Relaxed structures from a DFT study of an adlayer of N(CH3)3 on Al/Co-terminated CoAl(110)

They can include metastable forms and reference structures, such as a clean host or a free molecule. Learned potentials proposed many of the starting structures, and made any amorphous part.

A slab (Al32C3Co32H9N), relaxed in rev-vdW-DF2 with the first 32 atoms held:
77
Lattice="9.8332 0 0 -3.2777 9.2708 0 0 0 25" pbc="T T F"
Al 0 0 6
Co 2.458 0 6
Al 4.917 0 6
Co 7.375 0 6
Co -0.819 2.318 6
Al 1.639 2.318 6
Co 4.097 2.318 6
Al 6.555 2.318 6
Al -1.639 4.635 6
Co 0.819 4.635 6
Al 3.278 4.635 6
Co 5.736 4.635 6
Co -2.458 6.953 6
Al 0 6.953 6
Co 2.458 6.953 6
Al 4.917 6.953 6
Co 0.819 1.159 8.007
Al 3.278 1.159 8.007
Co 5.736 1.159 8.007
Al 8.194 1.159 8.007
Al 0 3.477 8.007
Co 2.458 3.477 8.007
Al 4.917 3.477 8.007
Co 7.375 3.477 8.007
Co -0.819 5.794 8.007
Al 1.639 5.794 8.007
Co 4.097 5.794 8.007
Al 6.555 5.794 8.007
Al -1.639 8.112 8.007
Co 0.819 8.112 8.007
Al 3.278 8.112 8.007
Co 5.736 8.112 8.007
Al -0.001 0.002 10.015
Co 2.464 -0.001 9.988
Al 4.921 0.006 10.015
Al 1.638 2.315 10.014
Co 4.094 2.32 9.992
Al 6.551 2.311 10.015
Co 9.007 2.317 9.988
Co 0.802 4.648 10.007
Al 3.28 4.637 10.014
Co 5.739 4.631 9.989
Co -2.441 6.941 10.002
Co 2.457 6.959 9.988
Al 4.914 6.953 10.015
Co 4.1 9.268 9.995
Al -1.633 4.643 10.066
Al -0.005 6.946 10.066
Co 0.819 1.158 11.942
Co 5.734 1.159 11.949
Co 7.347 3.438 11.945
Co 2.446 3.485 11.93
Co 4.098 5.795 11.942
Co 5.745 8.105 11.936
Co 0.845 8.152 11.946
Al 8.194 1.14 12.148
Al 3.276 1.18 12.141
Al -0.009 3.446 12.062
Al 4.896 3.471 12.14
Al 1.664 5.814 12.062
Al 6.532 5.788 12.059
Al -1.64 8.136 12.058
Al 3.294 8.119 12.149
Co -0.817 5.791 12.209
N -0.811 5.777 14.446
H 7.722 4.1 14.594
H 0.127 7.675 14.628
H 0.357 4.007 14.685
H 1.291 5.529 14.699
H 6.912 5.691 14.707
H -1.663 7.71 14.701
C 0.352 5.054 15.018
C 7.807 5.121 14.993
C -0.765 7.153 15.004
H 0.298 5.079 16.123
H 7.864 5.087 16.099
H -0.733 7.109 16.11

A slab (Al32C3Co32H9N), relaxed in rev-vdW-DF2 with the first 32 atoms held:
77
Lattice="9.8332 0 0 -3.2777 9.2708 0 0 0 25" pbc="T T F"
Al 0 0 6
Co 2.458 0 6
Al 4.917 0 6
Co 7.375 0 6
Co -0.819 2.318 6
Al 1.639 2.318 6
Co 4.097 2.318 6
Al 6.555 2.318 6
Al -1.639 4.635 6
Co 0.819 4.635 6
Al 3.278 4.635 6
Co 5.736 4.635 6
Co -2.458 6.953 6
Al 0 6.953 6
Co 2.458 6.953 6
Al 4.917 6.953 6
Co 0.819 1.159 8.007
Al 3.278 1.159 8.007
Co 5.736 1.159 8.007
Al 8.194 1.159 8.007
Al 0 3.477 8.007
Co 2.458 3.477 8.007
Al 4.917 3.477 8.007
Co 7.375 3.477 8.007
Co -0.819 5.794 8.007
Al 1.639 5.794 8.007
Co 4.097 5.794 8.007
Al 6.555 5.794 8.007
Al -1.639 8.112 8.007
Co 0.819 8.112 8.007
Al 3.278 8.112 8.007
Co 5.736 8.112 8.007
Co 2.455 0.001 9.993
Al 4.918 -0.001 10.022
Al 9.83 0 10.015
Co -0.818 2.321 9.998
Al 1.639 2.318 10.017
Co 4.095 2.321 9.992
Al 6.557 2.317 10.013
Al -1.639 4.636 10.021
Co 0.817 4.633 9.998
Al 3.276 4.638 10.015
Co 5.738 4.633 9.994
Co -2.455 6.952 9.994
Al 0.002 6.952 10.014
Co 2.466 6.965 10.016
Al 4.915 6.954 10.018
Co 4.088 9.259 10.016
Co 0.82 1.16 11.94
Co 5.744 1.157 11.932
Co 2.457 3.476 11.94
Co 7.369 3.475 11.944
Co -0.82 5.8 11.944
Co 4.094 5.808 11.932
Co 0.824 8.105 11.932
Co 5.722 8.111 11.932
Al 3.281 1.157 12.114
Al 8.193 1.159 12.108
Al -0.003 3.479 12.144
Al 4.913 3.479 12.132
Al 1.638 5.796 12.109
Al 6.553 5.797 12.128
Al -1.643 8.114 12.131
Al 3.272 8.117 12.491
N 3.278 8.109 14.728
H 4.043 6.136 14.797
H 5.392 8.206 14.805
H 7.839 0.512 14.916
H 5.441 0.63 14.87
H 2.266 6.257 14.914
H 1.188 8.409 14.858
C 3.213 6.718 15.224
C 4.523 8.73 15.228
C 2.114 8.866 15.238
H 3.276 6.706 16.328
H 4.555 8.679 16.332
H 2.109 8.86 16.343

A slab (Al32C3Co32H9N), relaxed in rev-vdW-DF2 with the first 32 atoms held:
77
Lattice="9.8332 0 0 -3.2777 9.2708 0 0 0 25" pbc="T T F"
Al 0 0 6
Co 2.458 0 6
Al 4.917 0 6
Co 7.375 0 6
Co -0.819 2.318 6
Al 1.639 2.318 6
Co 4.097 2.318 6
Al 6.555 2.318 6
Al -1.639 4.635 6
Co 0.819 4.635 6
Al 3.278 4.635 6
Co 5.736 4.635 6
Co -2.458 6.953 6
Al 0 6.953 6
Co 2.458 6.953 6
Al 4.917 6.953 6
Co 0.819 1.159 8.007
Al 3.278 1.159 8.007
Co 5.736 1.159 8.007
Al 8.194 1.159 8.007
Al 0 3.477 8.007
Co 2.458 3.477 8.007
Al 4.917 3.477 8.007
Co 7.375 3.477 8.007
Co -0.819 5.794 8.007
Al 1.639 5.794 8.007
Co 4.097 5.794 8.007
Al 6.555 5.794 8.007
Al -1.639 8.112 8.007
Co 0.819 8.112 8.007
Al 3.278 8.112 8.007
Co 5.736 8.112 8.007
Co 2.455 0.002 9.992
Co 7.369 0 9.988
Al 1.642 2.319 10.014
Co 4.1 2.313 9.989
Co 8.996 2.33 10.007
Co 0.818 4.641 9.988
Al 3.275 4.636 10.015
Co 5.754 4.623 10.002
Co -2.453 6.952 9.988
Al 0.004 6.959 10.015
Co 2.462 6.95 9.995
Al 4.915 6.955 10.015
Al 1.634 9.264 10.015
Al 6.555 9.268 10.014
Al 6.561 2.325 10.065
Al 8.19 4.628 10.066
Co 5.709 1.12 11.945
Co 0.807 1.167 11.929
Co 2.459 3.478 11.942
Co -0.793 5.834 11.946
Co 4.106 5.787 11.936
Co 0.818 8.112 11.948
Co 5.736 8.111 11.942
Al 8.186 1.128 12.062
Al 3.258 1.153 12.139
Al 0.025 3.496 12.061
Al 4.893 3.471 12.06
Al 1.655 5.801 12.149
Al 6.555 5.818 12.058
Al -1.64 8.133 12.141
Al 3.277 8.093 12.147
Co 7.377 3.472 12.208
N 7.384 3.454 14.445
H 6.117 1.751 14.588
H -1.547 5.368 14.633
H 8.589 1.708 14.681
H -0.343 3.249 14.699
H 5.276 3.325 14.706
H 6.495 5.37 14.699
C 6.183 2.772 14.991
C 8.563 2.754 15.016
C 7.403 4.83 15.005
H 6.242 2.735 16.096
H 8.507 2.776 16.122
H 7.431 4.785 16.111

A slab (Al32C3Co32H9N), relaxed in rev-vdW-DF2 with the first 32 atoms held:
77
Lattice="9.8332 0 0 -3.2777 9.2708 0 0 0 25" pbc="T T F"
Al 0 0 6
Co 2.458 0 6
Al 4.917 0 6
Co 7.375 0 6
Co -0.819 2.318 6
Al 1.639 2.318 6
Co 4.097 2.318 6
Al 6.555 2.318 6
Al -1.639 4.635 6
Co 0.819 4.635 6
Al 3.278 4.635 6
Co 5.736 4.635 6
Co -2.458 6.953 6
Al 0 6.953 6
Co 2.458 6.953 6
Al 4.917 6.953 6
Co 0.819 1.159 8.007
Al 3.278 1.159 8.007
Co 5.736 1.159 8.007
Al 8.194 1.159 8.007
Al 0 3.477 8.007
Co 2.458 3.477 8.007
Al 4.917 3.477 8.007
Co 7.375 3.477 8.007
Co -0.819 5.794 8.007
Al 1.639 5.794 8.007
Co 4.097 5.794 8.007
Al 6.555 5.794 8.007
Al -1.639 8.112 8.007
Co 0.819 8.112 8.007
Al 3.278 8.112 8.007
Co 5.736 8.112 8.007
Co 2.457 0.006 9.988
Al 4.914 0 10.015
Co -0.814 2.317 9.988
Al 1.643 2.324 10.015
Co 4.1 2.315 9.995
Al 6.554 2.32 10.014
Co 0.816 4.638 9.992
Al 3.273 4.629 10.015
Co 5.73 4.635 9.988
Al 8.193 4.633 10.014
Co 2.461 6.948 9.989
Al 0.002 6.955 10.014
Co 7.357 6.966 10.007
Co 4.115 9.258 10.002
Al 4.922 6.96 10.065
Al 6.551 9.263 10.066
Co 0.845 1.199 11.946
Co 5.745 1.153 11.936
Co 2.456 3.476 11.949
Co 7.374 3.475 11.942
Co -0.832 5.803 11.93
Co 4.07 5.756 11.945
Co 0.819 8.112 11.942
Al 3.294 1.165 12.149
Al 8.194 1.183 12.058
Al -0.002 3.497 12.142
Al 4.915 3.458 12.147
Al 1.619 5.788 12.139
Al 6.547 5.763 12.062
Al -1.615 8.132 12.062
Al 3.253 8.107 12.059
Co 5.737 8.107 12.208
N 5.738 8.087 14.445
H 0.075 0.735 14.637
H 4.478 6.378 14.584
H 8.117 0.728 14.699
H 6.952 6.348 14.681
H -1.988 7.894 14.702
H 3.631 7.949 14.705
C 9.026 0.192 15.006
C 4.539 7.399 14.989
C 6.919 7.393 15.018
H 9.052 0.146 16.112
H 4.597 7.361 16.094
H 6.862 7.413 16.123

A slab (Al32C3Co32H9N), relaxed in rev-vdW-DF2 with the first 32 atoms held:
77
Lattice="9.8332 0 0 -3.2777 9.2708 0 0 0 25" pbc="T T F"
Al 0 0 6
Co 2.458 0 6
Al 4.917 0 6
Co 7.375 0 6
Co -0.819 2.318 6
Al 1.639 2.318 6
Co 4.097 2.318 6
Al 6.555 2.318 6
Al -1.639 4.635 6
Co 0.819 4.635 6
Al 3.278 4.635 6
Co 5.736 4.635 6
Co -2.458 6.953 6
Al 0 6.953 6
Co 2.458 6.953 6
Al 4.917 6.953 6
Co 0.819 1.159 8.007
Al 3.278 1.159 8.007
Co 5.736 1.159 8.007
Al 8.194 1.159 8.007
Al 0 3.477 8.007
Co 2.458 3.477 8.007
Al 4.917 3.477 8.007
Co 7.375 3.477 8.007
Co -0.819 5.794 8.007
Al 1.639 5.794 8.007
Co 4.097 5.794 8.007
Al 6.555 5.794 8.007
Al -1.639 8.112 8.007
Co 0.819 8.112 8.007
Al 3.278 8.112 8.007
Co 5.736 8.112 8.007
Co 2.456 0 9.993
Al 4.918 -0.001 10.022
Al 9.83 0 10.015
Co -0.818 2.32 9.998
Al 1.639 2.318 10.017
Co 4.095 2.321 9.992
Al 6.557 2.316 10.013
Al -1.639 4.635 10.021
Co 0.818 4.633 9.998
Al 3.276 4.638 10.015
Co 5.738 4.633 9.994
Co -2.455 6.952 9.993
Al 0.002 6.952 10.014
Co 2.467 6.965 10.017
Al 4.916 6.954 10.018
Co 4.089 9.259 10.015
Co 0.821 1.16 11.94
Co 5.745 1.155 11.932
Co 2.457 3.474 11.94
Co 7.369 3.474 11.944
Co -0.82 5.799 11.944
Co 4.095 5.808 11.932
Co 0.825 8.104 11.933
Co 5.722 8.111 11.931
Al 3.282 1.157 12.115
Al 8.193 1.158 12.108
Al -0.003 3.478 12.144
Al 4.914 3.478 12.131
Al 1.638 5.794 12.109
Al 6.554 5.796 12.127
Al -1.643 8.114 12.131
Al 3.274 8.117 12.493
N 3.275 8.093 14.73
H 4.248 6.213 14.792
H 1.163 8.176 14.837
H 5.366 8.409 14.827
H 5.26 0.487 14.893
H 7.651 0.621 14.923
H 2.469 6.139 14.899
C 3.358 6.699 15.218
C 2.034 8.716 15.238
C 4.443 8.842 15.239
H 3.417 6.688 16.322
H 2.016 8.685 16.343
H 4.47 8.797 16.344

A slab (Al32C6Co32H18N2), relaxed in rev-vdW-DF2 with the first 32 atoms held:
90
Lattice="9.8332 0 0 -3.2777 9.2708 0 0 0 25" pbc="T T F"
Al 0 0 6
Co 2.458 0 6
Al 4.917 0 6
Co 7.375 0 6
Co -0.819 2.318 6
Al 1.639 2.318 6
Co 4.097 2.318 6
Al 6.555 2.318 6
Al -1.639 4.635 6
Co 0.819 4.635 6
Al 3.278 4.635 6
Co 5.736 4.635 6
Co -2.458 6.953 6
Al 0 6.953 6
Co 2.458 6.953 6
Al 4.917 6.953 6
Co 0.819 1.159 8.007
Al 3.278 1.159 8.007
Co 5.736 1.159 8.007
Al 8.194 1.159 8.007
Al 0 3.477 8.007
Co 2.458 3.477 8.007
Al 4.917 3.477 8.007
Co 7.375 3.477 8.007
Co -0.819 5.794 8.007
Al 1.639 5.794 8.007
Co 4.097 5.794 8.007
Al 6.555 5.794 8.007
Al -1.639 8.112 8.007
Co 0.819 8.112 8.007
Al 3.278 8.112 8.007
Co 5.736 8.112 8.007
Co 2.444 0.01 10.004
Al 4.918 0.003 10.01
Co -0.806 2.308 10.001
Co 4.09 2.321 9.979
Al 6.552 2.314 10.01
Al -1.637 4.639 10.01
Co 0.826 4.629 9.979
Co 5.722 4.645 10.004
Al -0.003 6.949 10.011
Co 2.472 6.943 10.001
Co 7.367 6.957 9.979
Co 4.103 9.265 9.979
Al 0.008 0.011 10.055
Al 1.631 2.307 10.056
Al 3.286 4.646 10.055
Al 4.909 6.942 10.056
Co 5.736 1.157 11.947
Co 2.461 3.478 11.949
Co 7.375 3.478 11.929
Co -0.82 5.793 11.947
Co 0.819 8.113 11.929
Co 5.739 8.113 11.949
Al 3.307 1.153 12.065
Al 8.167 1.163 12.054
Al -0.019 3.501 12.061
Al 4.927 3.452 12.059
Al 1.612 5.798 12.054
Al 6.585 5.788 12.065
Al -1.628 8.087 12.059
Al 3.259 8.136 12.061
Co 0.822 1.165 12.197
Co 4.1 5.8 12.197
N 0.852 1.218 14.49
N 4.13 5.852 14.491
H 2.518 2.522 14.565
H 5.803 7.147 14.569
H 2.623 0.062 14.707
H 8.793 0.307 14.726
H 8.762 2.089 14.716
H 0.924 3.318 14.693
H 4.375 3.758 14.742
H 5.896 4.687 14.707
H 2.233 4.949 14.726
H 2.211 6.731 14.716
H 4.213 7.951 14.692
H -2.171 8.397 14.743
C 1.51 2.441 14.996
C 4.794 7.071 14.998
C 1.583 0.064 15.061
C 9.319 1.206 15.061
C 4.855 4.693 15.061
C 2.764 5.846 15.061
H 1.575 2.411 16.104
H 4.856 7.042 16.105
H 1.571 0.12 16.168
H 9.369 1.217 16.169
H 4.845 4.749 16.168
H 2.814 5.855 16.169

A slab (Al32C6Co32H18N2), relaxed in rev-vdW-DF2 with the first 32 atoms held:
90
Lattice="9.8332 0 0 -3.2777 9.2708 0 0 0 25" pbc="T T F"
Al 0 0 6
Co 2.458 0 6
Al 4.917 0 6
Co 7.375 0 6
Co -0.819 2.318 6
Al 1.639 2.318 6
Co 4.097 2.318 6
Al 6.555 2.318 6
Al -1.639 4.635 6
Co 0.819 4.635 6
Al 3.278 4.635 6
Co 5.736 4.635 6
Co -2.458 6.953 6
Al 0 6.953 6
Co 2.458 6.953 6
Al 4.917 6.953 6
Co 0.819 1.159 8.007
Al 3.278 1.159 8.007
Co 5.736 1.159 8.007
Al 8.194 1.159 8.007
Al 0 3.477 8.007
Co 2.458 3.477 8.007
Al 4.917 3.477 8.007
Co 7.375 3.477 8.007
Co -0.819 5.794 8.007
Al 1.639 5.794 8.007
Co 4.097 5.794 8.007
Al 6.555 5.794 8.007
Al -1.639 8.112 8.007
Co 0.819 8.112 8.007
Al 3.278 8.112 8.007
Co 5.736 8.112 8.007
Co 7.374 0.008 9.981
Co -0.813 2.312 9.99
Al 1.637 2.32 10.015
Co 4.1 2.317 9.98
Al 6.561 2.327 10.009
Co 0.813 4.637 9.986
Al 3.276 4.634 10.005
Co 5.739 4.649 10.009
Al 8.188 4.631 10.017
Co 7.373 6.94 10.003
Co 2.437 6.966 9.997
Al 4.924 6.952 10.017
Al -3.276 9.264 10.014
Co -0.801 9.258 10.011
Al 0 6.96 10.073
Al 1.635 9.265 10.057
Co 0.83 1.141 11.935
Co 5.77 1.194 11.936
Co 2.456 3.487 11.938
Co 7.372 3.483 11.942
Co 4.082 5.795 11.92
Co 5.749 8.096 11.941
Al 3.283 1.201 12.05
Co -0.877 5.751 11.954
Al 3.319 8.114 12.032
Al 8.217 1.161 12.131
Al 0.001 3.457 12.131
Al 4.918 3.483 12.092
Al 1.62 5.778 12.059
Al -1.655 8.078 12.078
Co 0.849 8.148 12.197
Al 6.51 5.767 12.485
N 0.956 8.269 14.48
H 5.745 0.484 14.564
H 3.42 0.943 14.722
H 4.19 5.929 14.69
H -0.2 6.508 14.656
H 3.063 8.075 14.673
H -1.069 8.916 14.674
H 4.69 4.231 14.841
N 6.276 5.635 14.815
H 1.554 6.256 14.772
H 7 3.657 14.916
H 5.886 7.707 14.906
C 2.26 8.759 14.983
C -0.069 9.182 15.038
H -1.588 4.908 15.069
C 0.731 6.926 15.059
H -2.243 7.25 15.129
C 4.903 5.253 15.185
C 7.22 4.641 15.356
C 6.558 6.968 15.368
H 2.243 8.811 16.091
H -0.052 9.137 16.146
H 0.683 6.986 16.166
H 4.773 5.302 16.285
H 7.141 4.588 16.46
H 6.427 6.973 16.469

A slab (Al32C6Co32H18N2), relaxed in rev-vdW-DF2 with the first 32 atoms held:
90
Lattice="9.8332 0 0 -3.2777 9.2708 0 0 0 25" pbc="T T F"
Al 0 0 6
Co 2.458 0 6
Al 4.917 0 6
Co 7.375 0 6
Co -0.819 2.318 6
Al 1.639 2.318 6
Co 4.097 2.318 6
Al 6.555 2.318 6
Al -1.639 4.635 6
Co 0.819 4.635 6
Al 3.278 4.635 6
Co 5.736 4.635 6
Co -2.458 6.953 6
Al 0 6.953 6
Co 2.458 6.953 6
Al 4.917 6.953 6
Co 0.819 1.159 8.007
Al 3.278 1.159 8.007
Co 5.736 1.159 8.007
Al 8.194 1.159 8.007
Al 0 3.477 8.007
Co 2.458 3.477 8.007
Al 4.917 3.477 8.007
Co 7.375 3.477 8.007
Co -0.819 5.794 8.007
Al 1.639 5.794 8.007
Co 4.097 5.794 8.007
Al 6.555 5.794 8.007
Al -1.639 8.112 8.007
Co 0.819 8.112 8.007
Al 3.278 8.112 8.007
Co 5.736 8.112 8.007
Co 7.368 0.004 9.979
Al 1.641 2.321 10.01
Co 4.104 2.312 9.979
Co 8.999 2.328 10.004
Co 0.812 4.64 9.979
Al 3.275 4.632 10.01
Co 5.75 4.625 10.001
Co -2.452 6.947 9.979
Co 2.444 6.963 10.004
Al 4.919 6.957 10.01
Co -0.805 9.261 10.001
Al 6.552 9.268 10.01
Al 6.564 2.329 10.055
Al 8.187 4.625 10.056
Al 0.008 6.965 10.055
Al 1.631 9.26 10.056
Co 0.819 1.16 11.928
Co 5.739 1.16 11.95
Co 2.459 3.476 11.947
Co -0.816 5.796 11.949
Co 4.097 5.795 11.929
Co 5.737 8.112 11.947
Al 8.204 1.136 12.06
Al 3.258 1.184 12.06
Al 0.031 3.471 12.064
Al 4.891 3.481 12.055
Al 1.649 5.771 12.059
Al 6.536 5.82 12.059
Al -1.665 8.116 12.055
Al 3.309 8.106 12.064
Co 7.38 3.486 12.198
Co 0.825 8.121 12.199
N 7.415 3.548 14.488
N 0.859 8.181 14.487
H 5.799 0.221 14.557
H -0.767 4.87 14.551
H 4.201 1.011 14.686
H 7.691 1.458 14.747
H -0.635 2.409 14.704
H 5.533 2.618 14.732
H 5.484 4.399 14.715
H 7.464 5.649 14.69
H 1.124 6.09 14.747
H 2.636 7.032 14.705
H -1.03 7.263 14.73
H -1.066 9.045 14.715
C 4.791 0.136 14.99
C 8.062 4.778 14.989
C 8.158 2.402 15.06
C 6.051 3.524 15.062
C 1.596 7.031 15.06
C -0.506 8.165 15.061
H 4.858 0.109 16.097
H 8.135 4.749 16.096
H 8.149 2.462 16.167
H 6.104 3.539 16.17
H 1.587 7.091 16.167
H -0.452 8.179 16.169

A slab (Al32C6Co32H18N2), relaxed in rev-vdW-DF2 with the first 32 atoms held:
90
Lattice="9.8332 0 0 -3.2777 9.2708 0 0 0 25" pbc="T T F"
Al 0 0 6
Co 2.458 0 6
Al 4.917 0 6
Co 7.375 0 6
Co -0.819 2.318 6
Al 1.639 2.318 6
Co 4.097 2.318 6
Al 6.555 2.318 6
Al -1.639 4.635 6
Co 0.819 4.635 6
Al 3.278 4.635 6
Co 5.736 4.635 6
Co -2.458 6.953 6
Al 0 6.953 6
Co 2.458 6.953 6
Al 4.917 6.953 6
Co 0.819 1.159 8.007
Al 3.278 1.159 8.007
Co 5.736 1.159 8.007
Al 8.194 1.159 8.007
Al 0 3.477 8.007
Co 2.458 3.477 8.007
Al 4.917 3.477 8.007
Co 7.375 3.477 8.007
Co -0.819 5.794 8.007
Al 1.639 5.794 8.007
Co 4.097 5.794 8.007
Al 6.555 5.794 8.007
Al -1.639 8.112 8.007
Co 0.819 8.112 8.007
Al 3.278 8.112 8.007
Co 5.736 8.112 8.007
Co 2.466 0.002 9.982
Al 4.925 0.01 10.01
Co 7.387 0.008 10.004
Al 9.829 0.006 10.018
Al 1.632 2.318 10.013
Co 4.09 2.322 9.988
Al 6.554 2.312 10.014
Co 9.002 2.31 10.005
Co 0.801 4.649 10.013
Al 3.28 4.635 10.017
Co 5.739 4.629 9.986
Co -2.439 6.936 9.996
Co 2.455 6.956 9.982
Al 4.915 6.95 10.003
Al -1.632 4.637 10.074
Al -0.005 6.946 10.055
Co 0.805 1.169 11.939
Co 5.753 1.164 11.94
Co 2.439 3.478 11.937
Co 4.111 5.797 11.939
Co 0.845 8.149 11.933
Co 5.739 8.092 11.918
Co 7.353 3.406 11.955
Al -1.656 8.152 12.031
Al 3.282 1.18 12.125
Al -0.028 3.453 12.079
Al 4.897 3.47 12.133
Al 1.68 5.804 12.058
Al 6.547 5.764 12.059
Al 3.289 8.118 12.086
Co -0.795 5.843 12.199
Al 8.19 1.098 12.487
N -0.725 6.047 14.488
H 0.818 7.51 14.491
H -0.83 8.166 14.636
H 1.158 5.088 14.726
H 7.117 6.733 14.709
N 8.177 0.886 14.816
H -0.254 4.006 14.774
H 7.306 4.965 14.771
H 4.921 8.043 14.781
H 0.319 0.166 14.897
H 0.185 1.929 14.946
C -0.172 7.343 14.945
H 3.302 8.78 14.905
H 6.315 1.854 15.01
H 7.721 2.933 15.005
C 0.123 4.99 15.079
C -2.077 5.918 15.076
C 4.347 8.86 15.242
C -0.271 0.997 15.306
C 7.347 1.968 15.37
H -0.084 7.347 16.051
H 0.105 5.062 16.186
H -2.02 5.968 16.183
H 4.382 8.769 16.346
H -0.246 0.97 16.413
H 7.369 1.953 16.477

A slab (Al32C9Co32H27N3), relaxed in rev-vdW-DF2 with the first 32 atoms held:
103
Lattice="9.8332 0 0 -3.2777 9.2708 0 0 0 25" pbc="T T F"
Al 0 0 6
Co 2.458 0 6
Al 4.917 0 6
Co 7.375 0 6
Co -0.819 2.318 6
Al 1.639 2.318 6
Co 4.097 2.318 6
Al 6.555 2.318 6
Al -1.639 4.635 6
Co 0.819 4.635 6
Al 3.278 4.635 6
Co 5.736 4.635 6
Co -2.458 6.953 6
Al 0 6.953 6
Co 2.458 6.953 6
Al 4.917 6.953 6
Co 0.819 1.159 8.007
Al 3.278 1.159 8.007
Co 5.736 1.159 8.007
Al 8.194 1.159 8.007
Al 0 3.477 8.007
Co 2.458 3.477 8.007
Al 4.917 3.477 8.007
Co 7.375 3.477 8.007
Co -0.819 5.794 8.007
Al 1.639 5.794 8.007
Co 4.097 5.794 8.007
Al 6.555 5.794 8.007
Al -1.639 8.112 8.007
Co 0.819 8.112 8.007
Al 3.278 8.112 8.007
Co 5.736 8.112 8.007
Co 7.373 0.002 9.981
Co -0.807 2.325 10.009
Al 1.635 2.325 10.017
Co 4.105 2.319 9.98
Al 6.563 2.325 10.008
Co 0.808 4.629 10.004
Al 3.27 4.634 10.014
Co 5.729 4.639 9.989
Al 8.193 4.628 10.017
Co -2.454 6.948 9.985
Co 2.44 6.966 10.012
Al 4.919 6.952 10.014
Co -0.8 9.255 9.997
Al 6.554 9.27 10.005
Al 0.007 6.956 10.072
Al 1.635 9.265 10.057
Co 0.825 1.147 11.921
Co 5.759 1.202 11.937
Co 2.439 3.482 11.942
Co 7.383 3.473 11.942
Co 4.081 5.797 11.936
Co 5.747 8.111 11.939
Al 3.267 1.199 12.034
Co -0.837 5.726 11.952
Al 8.202 1.16 12.094
Al 4.912 3.495 12.126
Al 1.616 5.766 12.079
Al 6.543 5.785 12.126
Al -1.649 8.091 12.057
Al 3.314 8.129 12.052
Co 0.841 8.15 12.196
Al -0.011 3.426 12.5
N 0.898 8.284 14.473
H 5.081 0.93 14.577
H -0.388 6.609 14.639
H 3.297 0.939 14.673
H 0.918 1.304 14.683
H 2.175 6.587 14.667
H -1.201 8.182 14.745
H 2.999 8.16 14.728
H 8.982 1.207 14.831
N -0.063 3.171 14.81
H 4.703 5.548 14.824
H 7.663 3.183 14.899
H 2.019 3.511 14.911
H 5.617 7.763 14.896
C 4.205 0.403 14.986
C -0.3 7.627 15.04
C 2.094 7.617 15.035
H -1.427 4.779 15.096
H 1.004 4.954 15.147
C 0.04 1.749 15.177
C 8.512 3.718 15.353
C 1.093 3.886 15.374
C 4.995 5.375 15.873
H 5.26 4.311 15.981
C 5.851 7.613 15.964
H 4.253 0.396 16.094
H -0.238 7.601 16.149
H 2.04 7.612 16.143
N 6.136 6.21 16.215
H 6.732 8.222 16.216
H 0.125 1.643 16.278
H 8.487 3.598 16.455
H 1.138 3.752 16.473
H 4.112 5.582 16.526
H 4.992 7.988 16.575
C 6.557 5.994 17.587
H 6.792 4.931 17.745
H 7.46 6.586 17.802
H 5.771 6.285 18.325

A slab (Al32C9Co32H27N3), relaxed in rev-vdW-DF2 with the first 32 atoms held:
103
Lattice="9.8332 0 0 -3.2777 9.2708 0 0 0 25" pbc="T T F"
Al 0 0 6
Co 2.458 0 6
Al 4.917 0 6
Co 7.375 0 6
Co -0.819 2.318 6
Al 1.639 2.318 6
Co 4.097 2.318 6
Al 6.555 2.318 6
Al -1.639 4.635 6
Co 0.819 4.635 6
Al 3.278 4.635 6
Co 5.736 4.635 6
Co -2.458 6.953 6
Al 0 6.953 6
Co 2.458 6.953 6
Al 4.917 6.953 6
Co 0.819 1.159 8.007
Al 3.278 1.159 8.007
Co 5.736 1.159 8.007
Al 8.194 1.159 8.007
Al 0 3.477 8.007
Co 2.458 3.477 8.007
Al 4.917 3.477 8.007
Co 7.375 3.477 8.007
Co -0.819 5.794 8.007
Al 1.639 5.794 8.007
Co 4.097 5.794 8.007
Al 6.555 5.794 8.007
Al -1.639 8.112 8.007
Co 0.819 8.112 8.007
Al 3.278 8.112 8.007
Co 5.736 8.112 8.007
Al 0.002 -0.001 10.016
Co 7.356 0.013 10.014
Al 1.637 2.316 10.004
Co 4.117 2.3 9.997
Co 9.01 2.319 9.984
Al -1.63 4.644 10.01
Co 0.832 4.643 10.005
Al 3.273 4.641 10.018
Co 5.744 4.636 9.981
Al 0 6.946 10.014
Co 2.448 6.946 10.006
Al 4.909 6.953 10.012
Co 7.368 6.957 9.985
Co -0.816 9.265 9.984
Al 4.924 0.002 10.076
Al 6.551 2.31 10.057
Co 0.834 1.16 11.939
Co 2.461 3.458 11.92
Co 7.402 3.512 11.935
Co -0.798 5.798 11.941
Co 4.084 5.804 11.94
Co 5.719 8.111 11.935
Al 4.899 3.517 12.032
Co 0.8 8.039 11.956
Al 3.269 1.129 12.06
Al 8.235 1.167 12.062
Al 0.013 3.482 12.091
Al 6.562 5.812 12.111
Al -1.654 8.103 12.119
Al 3.252 8.088 12.085
Co 5.758 1.208 12.204
Al 1.638 5.734 12.502
N 5.813 1.416 14.483
H 7.346 2.89 14.493
H 5.692 3.535 14.636
H 7.705 0.467 14.719
H 3.815 2.088 14.712
H 4.019 0.319 14.766
H 1.678 3.413 14.785
N 1.632 5.527 14.829
H 3.026 8.648 14.778
C 6.356 2.716 14.944
H 0.05 4.131 14.915
H 3.621 4.843 14.898
H -0.24 6.477 15.014
H 3.457 6.605 14.992
H 6.608 6.648 15.035
H 1.157 7.569 15.037
H -2.809 9.015 14.962
C 6.672 0.366 15.075
C 4.462 1.275 15.073
C 1.095 4.222 15.25
C 3.014 5.656 15.322
C 0.787 6.597 15.385
H 6.441 2.717 16.05
C 6.473 6.703 16.126
C -2.938 9.061 16.056
H 6.663 0.439 16.181
H 4.522 1.32 16.18
H -0.067 0.781 16.311
H 1.132 4.128 16.354
H 3.036 5.605 16.43
H 5.748 5.931 16.427
H 0.797 6.569 16.493
N 5.979 8.02 16.496
H -1.931 8.969 16.532
H 7.45 6.465 16.612
C 5.722 8.108 17.921
H 4.99 7.342 18.218
H 5.308 9.098 18.167
H 6.643 7.961 18.533
